Relaxed structures from a DFT study of Y on Cu's site at the coherent twin boundary on (111) in Cu (Fm-3m)

They can include metastable forms and reference structures, such as a clean host or a free molecule. Learned potentials proposed many of the starting structures, and made any amorphous part.

A guest at one site (Cu191Y), relaxed in r2SCAN:
192
Lattice="7.5852 -4.3793 0 0 8.7586 0 0 0 33.0426" pbc="T T T"
Cu 5.057 -2.92 2.031
Cu 7.583 -2.916 2.013
Cu 3.79 -0.734 2.013
Cu 6.304 -0.72 2.01
Cu 2.528 1.46 1.999
Cu 5.059 1.464 2.013
Cu 1.26 3.649 2.013
Cu 3.797 3.649 2.013
Cu 6.338 3.659 2.01
Cu 0 5.839 2.031
Cu 2.528 5.82 2.01
Cu 1.267 8.025 2.013
Cu 7.546 -1.437 4.039
Cu 1.262 0.729 4.049
Cu 3.795 0.729 4.049
Cu 2.528 2.922 4.049
Cu 5.096 2.942 4.039
Cu 2.528 7.253 4.039
Cu 6.335 -3.639 4.096
Cu 5.041 -1.453 4.096
Cu 6.307 0.74 4.096
Cu 1.262 5.092 4.096
Cu 3.794 5.092 4.096
Cu 0.016 7.306 4.096
Cu 2.528 -0.081 6.031
Cu 1.194 2.23 6.031
Cu 3.863 2.23 6.031
Cu 6.292 -2.164 6.152
Cu 0.043 0.025 6.188
Cu 5.014 0.025 6.188
Cu 7.548 0.012 6.152
Cu 6.35 2.216 6.152
Cu 2.528 4.33 6.188
Cu 5.094 4.391 6.152
Cu 1.272 6.531 6.152
Cu 3.784 6.531 6.152
Cu 5.057 -2.92 8.255
Cu 7.455 -2.878 8.255
Cu 3.821 -0.863 8.255
Cu 6.287 -0.71 8.255
Y 2.528 1.46 8.255
Cu 5.187 1.502 8.255
Cu 1.163 3.741 8.255
Cu 3.894 3.741 8.255
Cu 6.355 3.669 8.255
Cu 0 5.839 8.255
Cu 2.528 5.8 8.255
Cu 1.236 7.895 8.255
Cu 0.043 0.025 10.322
Cu 5.014 0.025 10.322
Cu 2.528 4.33 10.322
Cu 6.292 -2.164 10.358
Cu 7.548 0.012 10.358
Cu 6.35 2.216 10.358
Cu 5.094 4.391 10.358
Cu 1.272 6.531 10.358
Cu 3.784 6.531 10.358
Cu 2.528 -0.081 10.479
Cu 1.194 2.23 10.479
Cu 3.863 2.23 10.479
Cu 6.335 -3.639 12.414
Cu 5.041 -1.453 12.414
Cu 6.307 0.74 12.414
Cu 1.262 5.092 12.414
Cu 3.794 5.092 12.414
Cu 0.016 7.306 12.414
Cu 7.546 -1.437 12.471
Cu 1.262 0.729 12.462
Cu 3.795 0.729 12.462
Cu 2.528 2.922 12.462
Cu 5.096 2.942 12.471
Cu 2.528 7.253 12.471
Cu 5.057 -2.92 14.479
Cu 7.583 -2.916 14.497
Cu 3.79 -0.734 14.497
Cu 6.304 -0.72 14.5
Cu 2.528 1.46 14.511
Cu 5.059 1.464 14.497
Cu 1.26 3.649 14.497
Cu 3.797 3.649 14.497
Cu 6.338 3.659 14.5
Cu 0 5.839 14.479
Cu 2.528 5.82 14.5
Cu 1.267 8.025 14.497
Cu 6.319 -2.188 16.547
Cu 7.583 0.001 16.547
Cu 6.323 2.191 16.547
Cu 5.059 4.38 16.547
Cu 1.264 6.567 16.547
Cu 3.792 6.567 16.547
Cu 0.005 0.003 16.555
Cu 2.528 -0.002 16.556
Cu 5.052 0.003 16.555
Cu 1.262 2.191 16.556
Cu 3.795 2.191 16.556
Cu 2.528 4.374 16.555
Cu 6.321 -3.649 18.604
Cu 5.057 -1.46 18.604
Cu 7.584 -1.459 18.608
Cu 1.265 0.73 18.61
Cu 3.792 0.73 18.61
Cu 6.321 0.73 18.604
Cu 2.528 2.918 18.61
Cu 5.058 2.92 18.608
Cu 1.264 5.109 18.604
Cu 3.793 5.109 18.604
Cu 0 7.299 18.604
Cu 2.528 7.297 18.608
Cu 5.057 -2.92 20.659
Cu 1.264 -0.73 20.662
Cu 3.793 -0.73 20.662
Cu 6.32 -0.729 20.662
Cu 0 1.459 20.662
Cu 2.528 1.46 20.666
Cu 5.057 1.459 20.662
Cu 1.264 3.65 20.662
Cu 3.792 3.65 20.662
Cu 6.322 3.65 20.662
Cu 0 5.839 20.659
Cu 2.528 5.838 20.662
Cu 3.793 -2.19 22.716
Cu 6.32 -2.19 22.716
Cu 0 0 22.718
Cu 2.528 -0.001 22.717
Cu 5.057 0 22.718
Cu 1.263 2.19 22.717
Cu 3.794 2.19 22.717
Cu 6.322 2.189 22.716
Cu 0 4.38 22.716
Cu 2.528 4.379 22.718
Cu 5.057 4.38 22.716
Cu 1.264 6.568 22.716
Cu 6.321 -3.65 24.776
Cu 5.057 -1.46 24.776
Cu 7.584 -1.459 24.776
Cu 1.265 0.73 24.776
Cu 3.792 0.73 24.776
Cu 6.321 0.73 24.776
Cu 2.528 2.919 24.776
Cu 5.058 2.92 24.776
Cu 1.264 5.109 24.776
Cu 3.793 5.109 24.776
Cu 0 7.299 24.776
Cu 2.528 7.298 24.776
Cu 3.793 -2.19 26.837
Cu 6.32 -2.19 26.837
Cu 0 0 26.835
Cu 2.528 -0.001 26.836
Cu 5.057 0 26.835
Cu 1.263 2.19 26.836
Cu 3.794 2.19 26.836
Cu 6.322 2.189 26.837
Cu 0 4.38 26.837
Cu 2.528 4.379 26.835
Cu 5.057 4.38 26.837
Cu 1.264 6.568 26.837
Cu 5.057 -2.92 28.893
Cu 1.264 -0.73 28.891
Cu 3.793 -0.73 28.891
Cu 6.32 -0.729 28.891
Cu 0 1.459 28.891
Cu 2.528 1.46 28.887
Cu 5.057 1.459 28.891
Cu 1.264 3.65 28.891
Cu 3.792 3.65 28.891
Cu 6.322 3.65 28.891
Cu 0 5.839 28.893
Cu 2.528 5.838 28.891
Cu 6.321 -3.649 30.949
Cu 5.057 -1.46 30.949
Cu 7.584 -1.459 30.945
Cu 1.265 0.73 30.942
Cu 3.792 0.73 30.942
Cu 6.321 0.73 30.949
Cu 2.528 2.918 30.942
Cu 5.058 2.92 30.945
Cu 1.264 5.109 30.949
Cu 3.793 5.109 30.949
Cu 0 7.299 30.949
Cu 2.528 7.297 30.945
Cu 6.319 -2.188 33.005
Cu 0.005 0.003 32.998
Cu 2.528 -0.002 32.996
Cu 5.052 0.003 32.998
Cu 7.583 0.001 33.005
Cu 1.262 2.191 32.996
Cu 3.795 2.191 32.996
Cu 6.323 2.191 33.005
Cu 2.528 4.374 32.998
Cu 5.059 4.38 33.005
Cu 1.264 6.567 33.005
Cu 3.792 6.567 33.005

A guest at one site (Cu191Y), relaxed in r2SCAN:
192
Lattice="7.5852 -4.3793 0 0 8.7586 0 0 0 33.0426" pbc="T T T"
Cu 5.019 -2.898 1.978
Cu 1.266 -0.731 1.989
Cu 3.781 -0.721 2.03
Cu 6.319 -0.744 2.03
Cu 0 1.462 1.989
Cu 2.566 1.482 1.978
Cu 5.07 1.465 2.03
Cu 1.267 3.635 2.03
Cu 6.319 3.648 1.989
Cu 3.804 3.659 2.03
Cu 0 5.795 1.978
Cu 2.515 5.844 2.03
Cu 6.252 -3.61 3.976
Cu 1.333 0.77 3.976
Cu 0 7.219 3.976
Cu 2.497 -1.442 4.114
Cu 5.027 -1.448 4.09
Cu 3.817 0.75 4.09
Cu 6.326 0.699 4.09
Cu 0 2.883 4.114
Cu 2.558 2.931 4.09
Cu 5.088 2.938 4.114
Cu 1.259 5.078 4.09
Cu 3.768 5.129 4.09
Cu 3.79 -2.188 6.188
Cu 6.254 -2.081 6.186
Y 0 0 6.199
Cu 2.656 0.004 6.186
Cu 5.057 0 6.184
Cu 6.26 2.077 6.186
Cu 3.795 2.191 6.188
Cu 1.331 2.298 6.186
Cu 0 4.376 6.188
Cu 2.528 4.379 6.184
Cu 4.929 4.383 6.186
Cu 1.325 6.457 6.186
Cu 5.086 -2.936 8.273
Cu 3.818 -0.744 8.286
Cu 6.32 -0.701 8.286
Cu 2.499 1.443 8.273
Cu 5.032 1.444 8.286
Cu 3.767 3.636 8.286
Cu 1.265 3.678 8.286
Cu 2.553 5.824 8.286
Cu 0 5.873 8.273
Cu 1.344 -0.776 8.4
Cu 0 1.552 8.4
Cu 6.241 3.603 8.4
Cu 3.784 -2.185 10.355
Cu 6.298 -2.179 10.391
Cu 0 0 10.375
Cu 2.549 0.014 10.391
Cu 5.057 0 10.361
Cu 1.287 2.2 10.391
Cu 3.801 2.195 10.355
Cu 6.323 2.165 10.391
Cu 0 4.369 10.355
Cu 2.528 4.379 10.361
Cu 5.037 4.394 10.391
Cu 1.262 6.544 10.391
Cu 6.321 -3.649 12.432
Cu 2.524 -1.457 12.428
Cu 5.048 -1.457 12.43
Cu 1.265 0.73 12.432
Cu 3.799 0.737 12.43
Cu 6.323 0.721 12.43
Cu 0 2.915 12.428
Cu 2.538 2.922 12.43
Cu 5.061 2.922 12.428
Cu 1.262 5.1 12.43
Cu 3.786 5.116 12.43
Cu 0 7.298 12.432
Cu 5.056 -2.919 14.486
Cu 1.264 -0.73 14.487
Cu 3.79 -0.728 14.485
Cu 6.321 -0.733 14.485
Cu 0 1.459 14.487
Cu 2.529 1.46 14.486
Cu 5.059 1.461 14.485
Cu 1.264 3.646 14.485
Cu 6.321 3.65 14.487
Cu 3.795 3.651 14.485
Cu 0 5.839 14.486
Cu 2.526 5.841 14.485
Cu 3.792 -2.189 16.542
Cu 6.321 -2.19 16.543
Cu 0 0 16.542
Cu 2.528 0 16.543
Cu 5.057 0 16.538
Cu 1.264 2.189 16.543
Cu 3.793 2.19 16.542
Cu 6.321 2.19 16.543
Cu 0 4.379 16.542
Cu 2.528 4.379 16.538
Cu 5.057 4.379 16.543
Cu 1.264 6.569 16.543
Cu 6.321 -3.65 18.598
Cu 2.528 -1.46 18.598
Cu 5.057 -1.459 18.597
Cu 1.264 0.73 18.598
Cu 3.793 0.729 18.597
Cu 6.32 0.73 18.597
Cu 0 2.919 18.598
Cu 2.528 2.92 18.597
Cu 5.057 2.92 18.598
Cu 1.265 5.109 18.597
Cu 3.792 5.108 18.597
Cu 0 7.299 18.598
Cu 5.057 -2.92 20.651
Cu 1.264 -0.73 20.653
Cu 3.793 -0.73 20.653
Cu 6.321 -0.729 20.653
Cu 0 1.46 20.653
Cu 2.528 1.46 20.651
Cu 5.056 1.459 20.653
Cu 1.264 3.65 20.653
Cu 3.792 3.649 20.653
Cu 6.321 3.649 20.653
Cu 0 5.839 20.651
Cu 2.529 5.839 20.653
Cu 3.793 -2.19 22.708
Cu 6.321 -2.189 22.707
Cu 0 0 22.707
Cu 2.529 0 22.707
Cu 5.057 0 22.708
Cu 1.265 2.19 22.707
Cu 3.792 2.189 22.708
Cu 6.321 2.189 22.707
Cu 0 4.38 22.708
Cu 2.528 4.379 22.708
Cu 5.056 4.379 22.707
Cu 1.264 6.568 22.707
Cu 6.32 -3.649 24.767
Cu 2.528 -1.46 24.767
Cu 5.057 -1.459 24.768
Cu 1.265 0.73 24.767
Cu 3.793 0.73 24.768
Cu 6.32 0.729 24.768
Cu 0 2.92 24.767
Cu 2.529 2.92 24.768
Cu 5.057 2.919 24.767
Cu 1.265 5.109 24.768
Cu 3.792 5.109 24.768
Cu 0 7.298 24.767
Cu 3.792 -2.189 26.828
Cu 6.321 -2.189 26.828
Cu 0 0 26.823
Cu 2.529 0 26.828
Cu 5.057 0 26.831
Cu 1.264 2.19 26.828
Cu 3.793 2.19 26.828
Cu 6.321 2.189 26.828
Cu 0 4.378 26.828
Cu 2.528 4.379 26.831
Cu 5.056 4.379 26.828
Cu 1.265 6.569 26.828
Cu 5.056 -2.919 28.881
Cu 1.263 -0.729 28.879
Cu 3.792 -0.73 28.885
Cu 6.321 -0.73 28.885
Cu 0 1.458 28.879
Cu 2.529 1.46 28.881
Cu 5.057 1.46 28.885
Cu 1.264 3.649 28.885
Cu 3.793 3.649 28.885
Cu 6.322 3.65 28.879
Cu 0 5.838 28.881
Cu 2.528 5.839 28.885
Cu 6.319 -3.649 30.934
Cu 2.523 -1.457 30.935
Cu 5.055 -1.459 30.942
Cu 1.266 0.731 30.934
Cu 3.794 0.731 30.942
Cu 6.321 0.728 30.942
Cu 0 2.914 30.935
Cu 2.53 2.92 30.942
Cu 5.062 2.922 30.935
Cu 1.264 5.108 30.942
Cu 3.791 5.11 30.942
Cu 0 7.297 30.934
Cu 3.776 -2.18 32.989
Cu 6.317 -2.19 32.994
Cu 0 0 32.981
Cu 2.53 0.004 32.994
Cu 5.057 0 33.007
Cu 1.268 2.189 32.994
Cu 3.809 2.199 32.989
Cu 6.323 2.186 32.994
Cu 0 4.361 32.989
Cu 2.528 4.379 33.007
Cu 5.055 4.383 32.994
Cu 1.262 6.566 32.994

A guest at one site (Cu191Y), relaxed in r2SCAN:
192
Lattice="7.5852 -4.3793 0 0 8.7586 0 0 0 33.0426" pbc="T T T"
Cu 7.514 -2.879 1.906
Cu 2.599 1.501 1.906
Cu 1.264 7.947 1.906
Cu 5.032 -2.9 2.026
Cu 3.761 -0.712 2.049
Cu 6.292 -0.718 2.026
Cu 5.082 1.479 2.026
Cu 1.264 3.613 2.049
Cu 3.822 3.661 2.026
Cu 6.352 3.668 2.049
Cu 0.004 5.808 2.026
Cu 2.524 5.808 2.026
Cu 5.056 -1.46 4.123
Cu 7.521 -1.349 4.123
Y 1.264 0.73 4.122
Cu 3.92 0.73 4.123
Cu 6.321 0.73 4.123
Cu 7.522 2.809 4.123
Cu 5.057 2.92 4.123
Cu 2.593 3.03 4.123
Cu 1.264 5.109 4.123
Cu 3.793 5.109 4.123
Cu 6.193 5.11 4.123
Cu 2.592 7.188 4.123
Cu 3.822 -2.202 6.219
Cu 6.351 -2.207 6.197
Cu 5.082 -0.019 6.219
Cu 3.762 2.172 6.197
Cu 6.292 2.178 6.219
Cu 0.004 4.411 6.219
Cu 2.524 4.411 6.219
Cu 5.032 4.36 6.219
Cu 1.264 6.604 6.197
Cu 2.6 -0.041 6.336
Cu 1.264 2.273 6.336
Cu 7.513 4.338 6.336
Cu 7.584 -2.919 8.323
Cu 3.831 -0.752 8.338
Cu 6.334 -0.733 8.286
Cu 2.53 1.46 8.323
Cu 5.048 1.45 8.286
Cu 7.581 1.473 8.286
Cu 3.78 3.646 8.286
Cu 6.283 3.627 8.338
Cu 1.264 3.694 8.338
Cu 5.066 5.829 8.286
Cu 2.532 5.852 8.286
Cu 1.264 8.027 8.323
Cu 6.317 -2.187 10.361
Cu 2.532 -0.002 10.372
Cu 5.063 0.005 10.37
Cu 7.578 0.003 10.37
Cu 1.264 2.193 10.372
Cu 3.797 2.192 10.361
Cu 6.322 2.182 10.37
Cu 2.535 4.383 10.37
Cu 5.05 4.384 10.37
Cu 7.582 4.377 10.372
Cu 1.264 6.564 10.361
Cu 3.792 6.561 10.37
Cu 6.321 -3.647 12.423
Cu 5.055 -1.459 12.419
Cu 7.583 -1.461 12.423
Cu 1.264 0.73 12.423
Cu 3.793 0.732 12.423
Cu 6.321 0.73 12.429
Cu 2.53 2.919 12.423
Cu 5.059 2.921 12.419
Cu 1.264 5.107 12.419
Cu 3.793 5.109 12.429
Cu 0.002 7.298 12.423
Cu 2.527 7.298 12.423
Cu 5.057 -2.918 14.478
Cu 1.264 -0.729 14.479
Cu 3.792 -0.729 14.478
Cu 6.32 -0.731 14.478
Cu 0 1.46 14.479
Cu 2.528 1.46 14.479
Cu 5.056 1.461 14.478
Cu 1.264 3.648 14.478
Cu 3.794 3.648 14.478
Cu 6.322 3.65 14.478
Cu 0.002 5.839 14.478
Cu 2.527 5.839 14.478
Cu 3.792 -2.19 16.533
Cu 6.322 -2.19 16.534
Cu 0 0 16.534
Cu 2.529 0 16.534
Cu 5.057 0.001 16.533
Cu 1.264 2.19 16.534
Cu 3.792 2.189 16.534
Cu 6.322 2.189 16.533
Cu -0.001 4.379 16.533
Cu 2.529 4.379 16.533
Cu 5.057 4.38 16.533
Cu 1.264 6.57 16.534
Cu 6.321 -3.649 18.589
Cu 2.528 -1.46 18.589
Cu 5.057 -1.46 18.587
Cu 1.264 0.73 18.589
Cu 3.793 0.73 18.589
Cu 6.321 0.73 18.59
Cu 0 2.92 18.589
Cu 2.528 2.92 18.589
Cu 5.057 2.92 18.587
Cu 1.264 5.109 18.587
Cu 3.793 5.109 18.59
Cu 0 7.299 18.589
Cu 5.057 -2.919 20.644
Cu 1.264 -0.73 20.644
Cu 3.794 -0.73 20.644
Cu 6.321 -0.73 20.644
Cu 0 1.46 20.644
Cu 2.528 1.46 20.644
Cu 5.057 1.46 20.644
Cu 3.793 3.649 20.644
Cu 6.32 3.649 20.644
Cu 1.264 3.651 20.644
Cu 0.001 5.839 20.644
Cu 2.528 5.839 20.644
Cu 3.793 -2.19 22.699
Cu 6.322 -2.19 22.7
Cu 2.53 -0.001 22.697
Cu 5.057 0 22.699
Cu 1.264 2.191 22.697
Cu 3.792 2.189 22.7
Cu 6.321 2.189 22.699
Cu 0 4.38 22.699
Cu 2.529 4.38 22.699
Cu 5.056 4.38 22.699
Cu 7.584 4.379 22.697
Cu 1.264 6.57 22.7
Cu 6.32 -3.65 24.759
Cu 2.529 -1.46 24.759
Cu 5.056 -1.46 24.759
Cu 1.264 0.73 24.753
Cu 3.793 0.729 24.759
Cu 6.321 0.73 24.761
Cu 0 2.92 24.759
Cu 2.528 2.92 24.759
Cu 5.057 2.92 24.759
Cu 1.264 5.109 24.759
Cu 3.793 5.109 24.761
Cu -0.001 7.299 24.759
Cu 3.793 -2.19 26.821
Cu 6.32 -2.189 26.818
Cu 0.001 0.001 26.815
Cu 2.527 0.001 26.815
Cu 5.057 0 26.821
Cu 1.264 2.188 26.815
Cu 3.793 2.19 26.818
Cu 6.321 2.19 26.821
Cu 0 4.379 26.821
Cu 2.528 4.379 26.821
Cu 5.057 4.379 26.821
Cu 1.264 6.568 26.818
Cu 5.056 -2.918 28.877
Cu 7.584 -2.919 28.869
Cu 3.787 -0.727 28.87
Cu 6.319 -0.73 28.877
Cu 2.53 1.461 28.869
Cu 5.058 1.461 28.877
Cu 1.264 3.643 28.87
Cu 3.794 3.65 28.877
Cu 6.326 3.652 28.87
Cu 0.001 5.837 28.877
Cu 2.528 5.837 28.877
Cu 1.264 8.027 28.869
Cu 6.319 -3.645 30.928
Cu 5.04 -1.45 30.924
Cu 7.581 -1.46 30.928
Cu 1.264 0.73 30.915
Cu 3.794 0.734 30.928
Cu 6.321 0.73 30.942
Cu 2.533 2.919 30.928
Cu 5.074 2.929 30.924
Cu 1.264 5.09 30.924
Cu 3.793 5.109 30.942
Cu 0.003 7.295 30.928
Cu 2.526 7.295 30.928
Cu 6.282 -2.167 32.954
Cu 2.53 -0.001 32.965
Cu 5.045 0.01 33.007
Cu 7.582 -0.015 33.007
Cu 1.264 2.192 32.965
Cu 3.832 2.212 32.954
Cu 6.335 2.195 33.007
Cu 2.531 4.365 33.007
Cu 5.068 4.389 33.007
Cu 7.583 4.378 32.965
Cu 1.264 6.523 32.954
Cu 3.779 6.574 33.007

A guest at one site (Cu191Y), relaxed in r2SCAN:
192
Lattice="7.5852 -4.3793 0 0 8.7586 0 0 0 33.0426" pbc="T T T"
Cu 5.057 -2.92 2.059
Cu 7.457 -2.919 2.059
Cu 3.856 -0.841 2.059
Cu 6.321 -0.73 2.059
Y 2.528 1.46 2.059
Cu 5.184 1.46 2.059
Cu 6.321 3.649 2.059
Cu 1.2 3.76 2.059
Cu 3.857 3.76 2.059
Cu 0 5.839 2.059
Cu 2.528 5.839 2.059
Cu 1.2 7.918 2.059
Cu 2.528 -1.424 4.133
Cu 0.031 2.902 4.133
Cu 5.026 2.902 4.133
Cu 5.086 -1.472 4.156
Cu 6.346 0.711 4.156
Cu 7.556 2.908 4.156
Cu 1.269 5.14 4.156
Cu 3.788 5.14 4.156
Cu 6.296 5.09 4.156
Cu 1.194 0.689 4.273
Cu 3.863 0.689 4.273
Cu 2.528 3.001 4.273
Cu 3.795 -2.176 6.216
Cu 6.332 -2.199 6.216
Cu 6.31 2.18 6.216
Cu 0.014 4.375 6.216
Cu 5.043 4.375 6.216
Cu 1.262 6.583 6.216
Cu 2.528 -0.002 6.256
Cu 5.096 -0.023 6.269
Cu 1.262 2.191 6.256
Cu 3.794 2.191 6.256
Cu 2.528 4.425 6.269
Cu 7.546 4.357 6.269
Cu 5.057 -2.92 8.288
Cu 7.584 -2.923 8.298
Cu 3.797 -0.729 8.298
Cu 6.337 -0.739 8.305
Cu 2.528 1.46 8.311
Cu 5.058 1.456 8.298
Cu 6.305 3.64 8.305
Cu 1.267 3.653 8.298
Cu 3.79 3.653 8.298
Cu 0 5.839 8.288
Cu 2.528 5.857 8.305
Cu 1.26 8.029 8.298
Cu 3.795 -2.188 10.36
Cu 6.321 -2.192 10.36
Cu 2.528 -0.002 10.361
Cu 5.058 -0.001 10.358
Cu 1.262 2.191 10.361
Cu 3.795 2.191 10.361
Cu 6.321 2.187 10.36
Cu 0.002 4.38 10.36
Cu 2.528 4.381 10.358
Cu 5.054 4.38 10.36
Cu 7.583 4.378 10.358
Cu 1.262 6.57 10.36
Cu 2.528 -1.461 12.415
Cu 5.058 -1.459 12.414
Cu 1.264 0.73 12.414
Cu 3.793 0.73 12.414
Cu 6.321 0.729 12.414
Cu -0.001 2.92 12.415
Cu 2.528 2.92 12.414
Cu 5.057 2.92 12.415
Cu 7.584 2.92 12.414
Cu 1.265 5.11 12.414
Cu 3.792 5.11 12.414
Cu 6.321 5.108 12.414
Cu 5.057 -2.92 14.468
Cu 1.264 -0.73 14.469
Cu 3.792 -0.73 14.469
Cu 6.321 -0.73 14.471
Cu 0 1.46 14.469
Cu 2.528 1.46 14.471
Cu 5.057 1.46 14.469
Cu 1.264 3.649 14.469
Cu 3.793 3.649 14.469
Cu 6.321 3.65 14.471
Cu 0 5.839 14.468
Cu 2.528 5.839 14.471
Cu 3.793 -2.19 16.524
Cu 6.321 -2.19 16.524
Cu 0.001 0 16.524
Cu 2.528 -0.001 16.525
Cu 5.056 0 16.524
Cu 1.263 2.19 16.525
Cu 3.793 2.19 16.525
Cu 6.321 2.189 16.524
Cu 0 4.38 16.524
Cu 2.528 4.379 16.524
Cu 5.057 4.38 16.524
Cu 1.264 6.569 16.524
Cu 6.321 -3.65 18.58
Cu 5.057 -1.459 18.58
Cu 7.584 -1.459 18.58
Cu 1.264 0.73 18.58
Cu 3.792 0.73 18.58
Cu 6.321 0.729 18.58
Cu 2.528 2.919 18.58
Cu 5.058 2.92 18.58
Cu 1.265 5.109 18.58
Cu 3.792 5.109 18.58
Cu 0 7.299 18.58
Cu 2.528 7.298 18.58
Cu 5.057 -2.92 20.633
Cu 1.264 -0.73 20.635
Cu 3.793 -0.73 20.635
Cu 6.32 -0.73 20.637
Cu 0 1.46 20.635
Cu 2.528 1.46 20.635
Cu 5.057 1.46 20.635
Cu 1.264 3.65 20.635
Cu 3.793 3.65 20.635
Cu 6.322 3.65 20.637
Cu 0 5.839 20.633
Cu 2.528 5.838 20.637
Cu 3.794 -2.19 22.69
Cu 6.32 -2.191 22.69
Cu 0 0 22.691
Cu 2.528 0 22.688
Cu 5.056 0 22.691
Cu 1.264 2.19 22.688
Cu 3.793 2.19 22.688
Cu 6.322 2.189 22.69
Cu 0.001 4.38 22.69
Cu 2.528 4.379 22.691
Cu 5.056 4.38 22.69
Cu 1.263 6.569 22.69
Cu 7.584 -1.459 24.748
Cu 1.266 0.731 24.746
Cu 3.791 0.731 24.746
Cu 2.528 2.918 24.746
Cu 5.058 2.92 24.748
Cu 2.528 7.298 24.748
Cu 6.321 -3.65 24.752
Cu 5.057 -1.46 24.752
Cu 6.321 0.73 24.752
Cu 1.264 5.109 24.752
Cu 3.792 5.109 24.752
Cu 0 7.299 24.752
Cu 6.32 -2.188 26.813
Cu 0.005 0.003 26.806
Cu 2.528 -0.002 26.806
Cu 5.052 0.003 26.806
Cu 7.584 0 26.813
Cu 1.263 2.191 26.806
Cu 3.794 2.191 26.806
Cu 6.322 2.191 26.813
Cu 2.528 4.373 26.806
Cu 5.058 4.38 26.813
Cu 1.265 6.567 26.813
Cu 3.792 6.567 26.813
Cu 5.057 -2.92 28.878
Cu 7.583 -2.916 28.864
Cu 3.79 -0.733 28.864
Cu 6.304 -0.72 28.86
Cu 2.528 1.46 28.851
Cu 5.059 1.464 28.864
Cu 1.26 3.649 28.864
Cu 3.797 3.649 28.864
Cu 6.338 3.659 28.86
Cu 0 5.839 28.878
Cu 2.528 5.82 28.86
Cu 1.267 8.025 28.864
Cu 6.332 -3.64 30.943
Cu 5.043 -1.455 30.943
Cu 7.546 -1.437 30.89
Cu 1.262 0.729 30.902
Cu 3.794 0.729 30.902
Cu 6.31 0.739 30.943
Cu 2.528 2.922 30.902
Cu 5.096 2.942 30.89
Cu 1.262 5.095 30.943
Cu 3.795 5.095 30.943
Cu 0.014 7.304 30.943
Cu 2.528 7.253 30.89
Cu 2.528 -0.082 32.885
Cu 1.194 2.23 32.885
Cu 3.863 2.23 32.885
Cu 6.296 -2.17 33.004
Cu 0.031 0.018 33.027
Cu 5.026 0.018 33.027
Cu 7.556 0.012 33.004
Cu 6.346 2.209 33.004
Cu 2.528 4.343 33.027
Cu 5.086 4.391 33.004
Cu 1.269 6.538 33.004
Cu 3.788 6.538 33.004
